Relaxed crystal structures

Cu2Se3 (P63/mmc), relaxed in r2SCAN+rVV10:
{"group": "P6_3/mmc", "cell": {"a": 3.666, "c": 15.502}, "sites": [["Cu", "4f", "1/3", "2/3", 0.1579], ["Se", "2b", 0, 0, 0.25], ["Se", "4f", "1/3", "2/3", 0.5771]]}

Cu2Se3 (P21/m), relaxed in r2SCAN+rVV10:
{"group": "P2_1/m", "cell": {"a": 6.541, "b": 4.084, "c": 8.443, "beta": 104.61}, "sites": [["Se", "2e", 0.1159, 0.25, 0.0093], ["Cu", "2e", 0.3154, 0.25, 0.2849], ["Cu", "2e", 0.1646, 0.25, 0.7404], ["Se", "2e", 0.6855, 0.25, 0.3175], ["Se", "2e", 0.7909, 0.25, 0.6129]]}

CuSe (P-3m1), no spin, relaxed in r2SCAN+rVV10:
{"group": "P-3m1", "cell": {"a": 3.884, "c": 11.881}, "sites": [["Cu", "2d", "1/3", "2/3", 0.0685], ["Se", "2d", "1/3", "2/3", 0.8602], ["Cu", "2d", "1/3", "2/3", 0.6606], ["Se", "2c", 0, 0, 0.3982]]}

Cu2Se3 (P-1), relaxed in r2SCAN+rVV10:
{"group": "P-1", "cell": {"a": 6.712, "b": 3.879, "c": 8.708, "alpha": 91.04, "beta": 106.17, "gamma": 91.62}, "sites": [["Se", "2i", 0.1739, 0.0693, 0.0021], ["Cu", "2i", 0.3336, 0.2248, 0.2726], ["Cu", "2i", 0.149, 0.2387, 0.7361], ["Se", "2i", 0.6989, 0.2619, 0.3389], ["Se", "2i", 0.7859, 0.2794, 0.6254]]}

Cu2Se3 (P-1), relaxed in r2SCAN+rVV10:
{"group": "P-1", "cell": {"a": 6.612, "b": 3.901, "c": 17.077, "alpha": 91.03, "beta": 80.34, "gamma": 91.93}, "sites": [["Cu", "2i", 0.3145, 0.0196, 0.0438], ["Cu", "2i", 0.7981, 0.4948, 0.0521], ["Se", "2i", 0.6148, -0.0102, 0.1052], ["Se", "2i", 0.1263, 0.5127, 0.0939], ["Cu", "2i", 0.561, 0.0113, 0.247], ["Cu", "2i", 0.0744, 0.5286, 0.2315], ["Se", "2i", -0.1069, 0.0223, 0.2792], ["Se", "2i", 0.3701, 0.4969, 0.2904], ["Se", "2i", -0.1226, 0.1742, 0.4165], ["Se", "2i", 0.2289, 0.3282, 0.4238]]}

Cu2Se3 (Cmc21), relaxed in r2SCAN+rVV10:
{"group": "Cmc2_1", "cell": {"a": 3.673, "b": 16.043, "c": 6.737}, "sites": [["Cu", "4a", 0, 0.0542, 0.4255], ["Se", "4a", 0, 0.077, 0.0803], ["Cu", "4a", 0, 0.6691, -0.004], ["Se", "4a", 0, 0.6201, 0.5867], ["Se", "4a", 0, 0.742, 0.3938]]}

Cu2Se3 (Pnnm), relaxed in r2SCAN+rVV10:
{"group": "Pnnm", "cell": {"a": 15.536, "b": 6.851, "c": 3.755}, "sites": [["Cu", "4g", 0.0651, 0.392, 0], ["Se", "4g", 0.0764, 0.052, 0], ["Cu", "4g", 0.6679, 0.5455, 0], ["Se", "4g", 0.6106, 0.927, 0], ["Se", "4g", 0.7384, 0.121, 0]]}

Cu2Se3 (Pnnm), relaxed in r2SCAN+rVV10:
{"group": "Pnnm", "cell": {"a": 16.14, "b": 6.851, "c": 3.668}, "sites": [["Cu", "4g", 0.0647, 0.103, 0], ["Se", "4g", 0.0746, 0.7579, 0], ["Cu", "4g", 0.6683, 0.8004, 0], ["Se", "4g", 0.6222, 0.2242, 0], ["Se", "4g", 0.7451, 0.4075, 0]]}

Cu2Se3 (Pnma), relaxed in r2SCAN+rVV10:
{"group": "Pbnm", "cell": {"a": 6.838, "b": 5.958, "c": 9.701}, "sites": [["Cu", "4a", 0, 0, 0], ["Se", "8d", 0.592, 0.873, 0.0677], ["Se", "4c", 0.0614, 0.899, 0.25], ["Cu", "4c", 0.1079, 0.5026, 0.25]]}

Cu2Se3 (P3m1), relaxed in r2SCAN+rVV10:
{"group": "P3m1", "cell": {"a": 3.79, "c": 8.057}, "sites": [["Cu", "1a", 0, 0, 0], ["Cu", "1b", "1/3", "2/3", 0.4327], ["Se", "1a", 0, 0, 0.2851], ["Se", "1c", "2/3", "1/3", 0.5969], ["Se", "1c", "2/3", "1/3", 0.8929]]}

CuSe2 (R-3m), no spin, relaxed in r2SCAN+rVV10:
{"group": "R-3m", "cell": {"a": 3.809, "c": 14.589}, "sites": [["Cu", "3a", 0, 0, 0], ["Se", "6c", 0, 0, 0.4196]]}

Cu2Se3 (Pmn21), relaxed in r2SCAN+rVV10:
{"group": "Pmn2_1", "cell": {"a": 3.808, "b": 10.042, "c": 5.055}, "sites": [["Cu", "2a", 0, 0.3481, 0], ["Se", "2a", 0, 0.7213, 0.1914], ["Se", "2a", 0, 0.5766, 0.8259], ["Se", "2a", 0, 0.1187, 0.1679], ["Cu", "2a", 0, 0.9221, 0.9299]]}

CuSe (P63mc), no spin, relaxed in r2SCAN+rVV10:
{"group": "P6_3mc", "cell": {"a": 3.735, "c": 6.553}, "sites": [["Cu", "2b", "1/3", "2/3", 0], ["Se", "2b", "1/3", "2/3", 0.3568]]}

Cu2Se3 (R-3m), relaxed in r2SCAN+rVV10:
{"group": "R-3m", "cell": {"a": 3.84, "c": 94.139}, "sites": [["Cu", "6c", 0, 0, 0.3418], ["Se", "6c", 0, 0, 0.6845], ["Cu", "6c", 0, 0, 0.7095], ["Se", "6c", 0, 0, 0.051], ["Se", "6c", 0, 0, 0.0764], ["Cu", "6c", 0, 0, 0.4226], ["Se", "6c", 0, 0, 0.7694], ["Se", "6c", 0, 0, 0.7943], ["Cu", "6c", 0, 0, 0.141], ["Se", "6c", 0, 0, 0.4875]]}

Cu2Se3 (Pmn21), relaxed in r2SCAN+rVV10:
{"group": "Pmn2_1", "cell": {"a": 3.719, "b": 65.814, "c": 6.397}, "sites": [["Cu", "2a", 0, 0.0086, 0.9634], ["Se", "2a", 0, 0.0086, 0.6005], ["Cu", "2a", 0, 0.0417, 0.4622], ["Se", "2a", 0, 0.0417, 0.0994], ["Cu", "2a", 0, 0.9409, 0.4643], ["Se", "2a", 0, 0.9413, 0.1011], ["Cu", "2a", 0, 0.9085, 0.9616], ["Se", "2a", 0, 0.9077, 0.5986], ["Cu", "2a", 0, 0.1097, 0.9628], ["Se", "2a", 0, 0.1086, 0.5993], ["Cu", "2a", 0, 0.1412, 0.4534], ["Se", "2a", 0, 0.1432, 0.0913], ["Cu", "2a", 0, 0.8388, 0.4607], ["Se", "2a", 0, 0.843, 0.0985], ["Cu", "2a", 0, 0.8099, 0.968], ["Se", "2a", 0, 0.8059, 0.6064], ["Cu", "2a", 0, 0.2175, 0.0221], ["Se", "2a", 0, 0.2058, 0.6295], ["Se", "2a", 0, 0.2346, 0.4156], ["Cu", "2a", 0, 0.7437, 0.0346], ["Se", "2a", 0, 0.7586, 0.425], ["Se", "2a", 0, 0.7295, 0.6378], ["Cu", "2a", 0, 0.2939, 0.0297], ["Se", "2a", 0, 0.2796, 0.643], ["Se", "2a", 0, 0.3078, 0.4194], ["Cu", "2a", 0, 0.6686, 0.0289], ["Se", "2a", 0, 0.6828, 0.4192], ["Se", "2a", 0, 0.6547, 0.6419], ["Cu", "2a", 0, 0.3688, 0.0308], ["Se", "2a", 0, 0.3546, 0.6416], ["Se", "2a", 0, 0.3828, 0.4191], ["Cu", "2a", 0, 0.5938, 0.0308], ["Se", "2a", 0, 0.6078, 0.4185], ["Se", "2a", 0, 0.5797, 0.6422], ["Cu", "2a", 0, 0.4437, 0.0296], ["Se", "2a", 0, 0.4297, 0.6417], ["Se", "2a", 0, 0.4579, 0.4187], ["Cu", "2a", 0, 0.5188, 0.0307], ["Se", "2a", 0, 0.5328, 0.4192], ["Se", "2a", 0, 0.5046, 0.6419]]}

Cu2Se3 (P2/m), relaxed in r2SCAN+rVV10:
{"group": "P2/m", "cell": {"a": 16.185, "b": 3.679, "c": 6.622, "beta": 89.66}, "sites": [["Cu", "1a", 0, 0, 0], ["Se", "2m", 0.0628, 0, 0.4151], ["Se", "2n", 0.0925, 0.5, 0.9276], ["Cu", "2n", 0.1255, 0.5, 0.5811], ["Se", "2n", 0.2556, 0.5, 0.4239], ["Cu", "2n", 0.2247, 0.5, 0.0752], ["Cu", "2m", 0.3466, 0, 0.5079], ["Se", "2m", 0.2918, 0, 0.9126], ["Se", "2m", 0.411, 0, 0.1102], ["Se", "2n", 0.4399, 0.5, 0.6026], ["Cu", "1e", 0.5, 0.5, 0]]}

Cu2Se3 (P-3m1), relaxed in r2SCAN+rVV10:
{"group": "P-3m1", "cell": {"a": 3.793, "c": 16.111}, "sites": [["Cu", "1a", 0, 0, 0], ["Se", "2d", "1/3", "2/3", 0.0788], ["Cu", "2d", "1/3", "2/3", 0.2212], ["Se", "2d", "1/3", "2/3", 0.7257], ["Se", "2d", "1/3", "2/3", 0.5772], ["Cu", "1b", 0, 0, 0.5]]}

Cu2Se3 (P-3m1), no spin, relaxed in r2SCAN+rVV10:
{"group": "P-3m1", "cell": {"a": 3.787, "c": 16.133}, "sites": [["Se", "2c", 0, 0, 0.0745], ["Cu", "2d", "1/3", "2/3", 0.1268], ["Se", "2d", "1/3", "2/3", 0.2691], ["Cu", "2d", "1/3", "2/3", 0.6564], ["Se", "2c", 0, 0, 0.4274]]}

Cu2Se3 (Pnma), no spin, relaxed in r2SCAN+rVV10:
{"group": "Pnma", "cell": {"a": 6.72, "b": 3.69, "c": 16.449}, "sites": [["Cu", "4c", 0.2538, 0.25, 0.0995], ["Se", "4c", 0.7787, 0.25, -0.0058], ["Se", "4c", 0.6228, 0.25, 0.1226], ["Se", "4c", 0.8742, 0.25, 0.8186], ["Cu", "4c", 0.2248, 0.25, 0.811]]}

Cu2Se3 (Pbam), no spin, relaxed in r2SCAN+rVV10:
{"group": "Pbam", "cell": {"a": 11.216, "b": 9.768, "c": 3.746}, "sites": [["Se", "4g", 0.9336, 0.0946, 0], ["Cu", "4g", 0.7203, 0.0115, 0], ["Se", "4h", 0.6385, 0.1407, 0.5], ["Se", "4h", 0.2695, 0.1493, 0.5], ["Cu", "4h", 0.9573, 0.2421, 0.5]]}

Cu2Se3 (Cmc21), relaxed in HSE06+D3:
{"group": "Cmc2_1", "cell": {"a": 3.688, "b": 15.447, "c": 6.793}, "sites": [["Cu", "4a", 0, 0.0589, 0.4255], ["Se", "4a", 0, 0.0769, 0.0832], ["Cu", "4a", 0, 0.6679, 0.0016], ["Se", "4a", 0, 0.6198, 0.601], ["Se", "4a", 0, 0.7429, 0.408]]}

Cu2Se3 (P21/m), relaxed in HSE06+D3:
{"group": "P2_1/m", "cell": {"a": 6.47, "b": 4.105, "c": 8.366, "beta": 104.8}, "sites": [["Se", "2e", 0.108, 0.25, 0.0091], ["Cu", "2e", 0.3123, 0.25, 0.2903], ["Cu", "2e", 0.1687, 0.25, 0.7383], ["Se", "2e", 0.6857, 0.25, 0.3187], ["Se", "2e", 0.7897, 0.25, 0.6089]]}

Cu2Se3 (P2/m), relaxed in r2SCAN+rVV10:
{"group": "P2/m", "cell": {"a": 32.338, "b": 3.663, "c": 6.677, "beta": 90.22}, "sites": [["Cu", "1a", 0, 0, 0], ["Se", "2m", 0.0318, 0, 0.4198], ["Se", "2n", 0.0455, 0.5, 0.9277], ["Cu", "2n", 0.0639, 0.5, 0.5854], ["Se", "2n", 0.1292, 0.5, 0.431], ["Cu", "2n", 0.1104, 0.5, 0.0889], ["Cu", "2m", 0.1756, 0, 0.4985], ["Se", "2m", 0.1418, 0, 0.9216], ["Se", "2m", 0.205, 0, 0.0857], ["Se", "2n", 0.2212, 0.5, 0.5763], ["Cu", "2n", 0.237, 0.5, 0.9213], ["Cu", "2n", 0.2868, 0.5, 0.4237], ["Se", "2n", 0.302, 0.5, 0.0778], ["Cu", "2m", 0.3478, 0, 0.9921], ["Se", "2m", 0.3204, 0, 0.5871], ["Se", "2m", 0.3807, 0, 0.395], ["Cu", "2n", 0.4235, 0.5, 0.5178], ["Se", "2n", 0.3946, 0.5, 0.894], ["Se", "2n", 0.4535, 0.5, 0.1021], ["Se", "2m", 0.4715, 0, 0.6082], ["Cu", "1d", 0.5, 0, 0]]}

Cu2Se3 (C2/m), relaxed in r2SCAN+rVV10:
{"group": "C2/m", "cell": {"a": 6.964, "b": 3.662, "c": 15.614, "beta": 92.41}, "sites": [["Cu", "4i", 0.0159, 0, 0.1542], ["Cu", "4i", 0.3337, 0, 0.627], ["Se", "4i", 0.0093, 0, 0.5769], ["Se", "4i", 0.3161, 0, 0.7752], ["Se", "4i", 0.4029, 0, 0.06]]}
